Relaxed surfaces of Y2Hf2N3 (C2/m)

Miller indices refer to the conventional cell with roughly a = 11.5 Å, b = 3.4 Å, c = 5.7 Å, beta = 106.0°. A slab's termination, or an adsorbate's site, needn't be the most stable one. Unless it was free, the lattice is the bulk crystal's, which may come from another functional.

A (31-1) slab (8 Hf, 12 N and 8 Y atoms), relaxed in r2SCAN:
28
Lattice="6.6272 0 0 2.6888 6.5542 0 0 0 22.9838" pbc="T T F"
N 0.012 0.012 7.837
Y 4.681 1.564 7.848
Hf 1.248 1.803 7.801
N 2.834 3.3 7.861
N 6.381 3.286 7.85
Y 4.592 4.989 7.872
Hf 8.009 4.852 8.084
Hf 6.244 3.284 10.117
N 4.884 1.579 10.211
N 7.847 4.852 10.224
Y 0.237 0.047 10.31
Y 2.986 3.098 10.297
N 4.654 4.86 10.259
Hf 6.249 6.397 10.424
Hf 4.554 4.865 12.56
Y 5.128 1.609 12.687
Y 7.877 4.66 12.674
N 6.15 6.401 12.725
N 3.231 3.128 12.773
N 2.956 6.409 12.759
Hf 1.871 1.423 12.867
Hf 2.794 6.409 14.9
N 1.734 1.421 15.133
N 5.28 1.407 15.123
Y 3.434 3.143 15.136
N 8.102 4.695 15.146
Y 6.211 6.272 15.112
Hf 6.867 2.904 15.183

A (31-1) slab with H added as an adsorbate (1 H, 8 Hf, 12 N and 8 Y atoms), relaxed in r2SCAN with the first 14 atoms held:
29
Lattice="6.6272 0 0 2.6888 6.5542 0 0 0 22.9838" pbc="T T F"
N 0.012 0.012 6.587
Y 4.681 1.564 6.598
Hf 1.248 1.803 6.551
N 2.834 3.3 6.611
N 6.381 3.286 6.6
Y 4.592 4.989 6.622
Hf 8.009 4.852 6.834
Hf 6.244 3.284 8.867
N 4.884 1.579 8.961
Y 2.986 3.098 9.047
N 4.654 4.86 9.009
N 7.847 4.852 8.974
Y 0.237 0.047 9.06
Hf 6.249 6.397 9.174
Hf 4.547 4.868 11.308
Y 5.135 1.616 11.439
Y 7.867 4.646 11.436
N 3.227 3.121 11.537
N 2.948 6.415 11.502
N 6.148 6.395 11.489
Hf 1.891 1.42 11.631
Hf 2.775 6.424 13.624
N 1.735 1.406 13.876
N 5.272 1.401 13.856
Y 3.502 3.16 13.927
N 8.14 4.699 13.908
Y 6.182 6.185 13.898
Hf 6.859 2.92 13.98
H 5.469 4.104 14.99

A (31-1) slab with N added as an adsorbate (8 Hf, 13 N and 8 Y atoms), relaxed in r2SCAN with the first 14 atoms held:
29
Lattice="6.6272 0 0 2.6888 6.5542 0 0 0 22.9838" pbc="T T F"
N 0.012 0.012 6.587
Y 4.681 1.564 6.598
Hf 1.248 1.803 6.551
N 2.834 3.3 6.611
N 6.381 3.286 6.6
Y 4.592 4.989 6.622
Hf 8.009 4.852 6.834
Hf 6.244 3.284 8.867
N 4.884 1.579 8.961
Y 2.986 3.098 9.047
N 4.654 4.86 9.009
N 7.847 4.852 8.974
Y 0.237 0.047 9.06
Hf 6.249 6.397 9.174
Y 5.131 1.596 11.409
Y 7.879 4.667 11.393
Hf 4.554 4.872 11.393
N 3.208 3.125 11.538
N 2.965 6.391 11.532
N 6.137 6.425 11.495
Hf 1.861 1.453 11.565
Hf 2.872 6.352 13.629
N 4.487 4.976 13.701
N 1.669 1.453 13.853
N 5.253 1.49 13.879
Hf 6.817 2.907 13.918
Y 3.381 3.117 13.894
N 8.031 4.721 13.887
Y 6.241 6.315 13.858

A (31-1) slab (6 Hf, 9 N and 6 Y atoms), relaxed in RPBE:
21
Lattice="6.6954 0 0 2.7331 6.6212 0 0 0 20.5896" pbc="T T F"
N 0.014 0.012 7.807
Hf 1.27 1.827 7.782
N 6.465 3.324 7.817
Y 4.769 1.586 7.874
N 2.878 3.335 7.853
Y 4.647 5.01 7.883
Hf 8.089 4.892 8.104
Hf 6.321 3.323 10.192
Y 0.223 0.062 10.286
N 4.964 1.59 10.295
Y 3.01 3.118 10.304
N 4.703 4.904 10.291
N 7.959 4.896 10.299
Hf 6.341 6.477 10.398
Hf 4.573 4.908 12.486
Y 5.16 1.593 12.715
Y 8.015 4.79 12.707
N 3.089 6.465 12.736
Hf 1.963 1.353 12.807
N 3.219 3.167 12.783
N 6.197 6.476 12.773

A (31-1) slab with N added as an adsorbate (6 Hf, 10 N and 6 Y atoms), relaxed in RPBE with the first 13 atoms held:
22
Lattice="6.6954 0 0 2.7331 6.6212 0 0 0 20.5896" pbc="T T F"
Hf 1.27 1.827 6.532
N 0.014 0.012 6.557
Y 4.769 1.586 6.624
N 2.878 3.335 6.603
N 6.465 3.324 6.567
Y 4.647 5.01 6.633
Hf 8.089 4.892 6.854
Hf 6.321 3.323 8.942
Y 0.223 0.062 9.036
N 4.964 1.59 9.045
N 4.703 4.904 9.041
N 7.959 4.896 9.049
Y 3.01 3.118 9.054
Hf 6.331 6.5 9.099
Hf 4.655 4.833 11.21
N 6.259 3.462 11.362
Y 8.028 4.813 11.439
Y 5.146 1.576 11.458
N 3.146 3.191 11.508
N 6.155 6.506 11.484
N 3.067 6.563 11.52
Hf 1.936 1.337 11.561

A (31-1) slab with OH added as an adsorbate (1 H, 8 Hf, 12 N, 1 O and 8 Y atoms), relaxed in r2SCAN with the first 14 atoms held:
30
Lattice="6.6272 0 0 2.6888 6.5542 0 0 0 22.9838" pbc="T T F"
N 0.012 0.012 6.587
Y 4.681 1.564 6.598
Hf 1.248 1.803 6.551
N 2.834 3.3 6.611
N 6.381 3.286 6.6
Y 4.592 4.989 6.622
Hf 8.009 4.852 6.834
Hf 6.244 3.284 8.867
N 4.884 1.579 8.961
Y 2.986 3.098 9.047
N 4.654 4.86 9.009
N 7.847 4.852 8.974
Y 0.237 0.047 9.06
Hf 6.249 6.397 9.174
Hf 4.524 4.881 11.292
Y 7.862 4.656 11.426
Y 5.147 1.601 11.46
N 3.226 3.116 11.52
N 2.945 6.401 11.512
N 6.162 6.407 11.483
Hf 1.89 1.42 11.626
Hf 2.84 6.358 13.692
N 1.777 1.44 13.859
N 5.31 1.377 13.888
Y 3.467 3.227 13.909
N 8.077 4.677 13.885
Y 6.175 6.246 13.889
Hf 6.912 2.856 13.954
O 4.229 5.218 15.101
H 4.074 5.361 16.043

A (31-1) slab with OH added as an adsorbate (1 H, 8 Hf, 12 N, 1 O and 8 Y atoms), relaxed in r2SCAN with the first 14 atoms held:
30
Lattice="6.6272 0 0 2.6888 6.5542 0 0 0 22.9838" pbc="T T F"
N 0.012 0.012 6.587
Y 4.681 1.564 6.598
Hf 1.248 1.803 6.551
N 2.834 3.3 6.611
N 6.381 3.286 6.6
Y 4.592 4.989 6.622
Hf 8.009 4.852 6.834
Hf 6.244 3.284 8.867
N 4.884 1.579 8.961
Y 2.986 3.098 9.047
N 4.654 4.86 9.009
N 7.847 4.852 8.974
Y 0.237 0.047 9.06
Hf 6.249 6.397 9.174
Hf 4.538 4.876 11.316
Y 5.141 1.618 11.441
Y 7.862 4.639 11.438
N 3.228 3.122 11.538
N 2.938 6.415 11.494
N 6.152 6.406 11.485
Hf 1.901 1.421 11.626
Hf 2.779 6.428 13.611
N 5.279 1.397 13.849
N 1.737 1.412 13.886
Y 3.515 3.179 13.935
N 8.157 4.698 13.915
Y 6.172 6.178 13.906
Hf 6.875 2.912 14.001
O 5.379 4.189 15.195
H 5.49 4.094 16.148

A (31-1) slab with S added as an adsorbate (8 Hf, 12 N, 1 S and 8 Y atoms), relaxed in r2SCAN with the first 14 atoms held:
29
Lattice="6.6272 0 0 2.6888 6.5542 0 0 0 22.9838" pbc="T T F"
N 0.012 0.012 6.587
Y 4.681 1.564 6.598
Hf 1.248 1.803 6.551
N 2.834 3.3 6.611
N 6.381 3.286 6.6
Y 4.592 4.989 6.622
Hf 8.009 4.852 6.834
Hf 6.244 3.284 8.867
N 4.884 1.579 8.961
Y 2.986 3.098 9.047
N 4.654 4.86 9.009
N 7.847 4.852 8.974
Y 0.237 0.047 9.06
Hf 6.249 6.397 9.174
Hf 4.537 4.875 11.292
Y 7.867 4.662 11.443
Y 5.138 1.613 11.453
N 3.215 3.126 11.519
N 2.942 6.417 11.523
N 6.148 6.418 11.469
Hf 1.901 1.404 11.641
Hf 2.807 6.432 13.668
N 5.291 1.377 13.826
N 1.704 1.447 13.864
Y 3.418 3.17 13.946
N 8.136 4.709 13.855
Y 6.203 6.237 13.931
Hf 6.779 2.982 14.036
S 5.174 4.371 15.574

A (31-1) slab with S added as an adsorbate (8 Hf, 12 N, 1 S and 8 Y atoms), relaxed in r2SCAN with the first 14 atoms held:
29
Lattice="6.6272 0 0 2.6888 6.5542 0 0 0 22.9838" pbc="T T F"
N 0.012 0.012 6.587
Y 4.681 1.564 6.598
Hf 1.248 1.803 6.551
N 2.834 3.3 6.611
N 6.381 3.286 6.6
Y 4.592 4.989 6.622
Hf 8.009 4.852 6.834
Hf 6.244 3.284 8.867
N 4.884 1.579 8.961
Y 2.986 3.098 9.047
N 4.654 4.86 9.009
N 7.847 4.852 8.974
Y 0.237 0.047 9.06
Hf 6.249 6.397 9.174
Hf 4.536 4.868 11.273
Y 7.863 4.667 11.441
Y 5.149 1.606 11.47
N 3.214 3.125 11.507
N 2.961 6.395 11.547
N 6.147 6.41 11.47
Hf 1.876 1.411 11.63
N 1.715 1.482 13.825
N 8.065 4.705 13.85
Hf 2.834 6.376 13.757
N 5.295 1.391 13.907
Y 3.423 3.172 13.923
Y 6.212 6.273 13.905
Hf 6.832 2.921 13.969
S 4.467 5.031 15.488
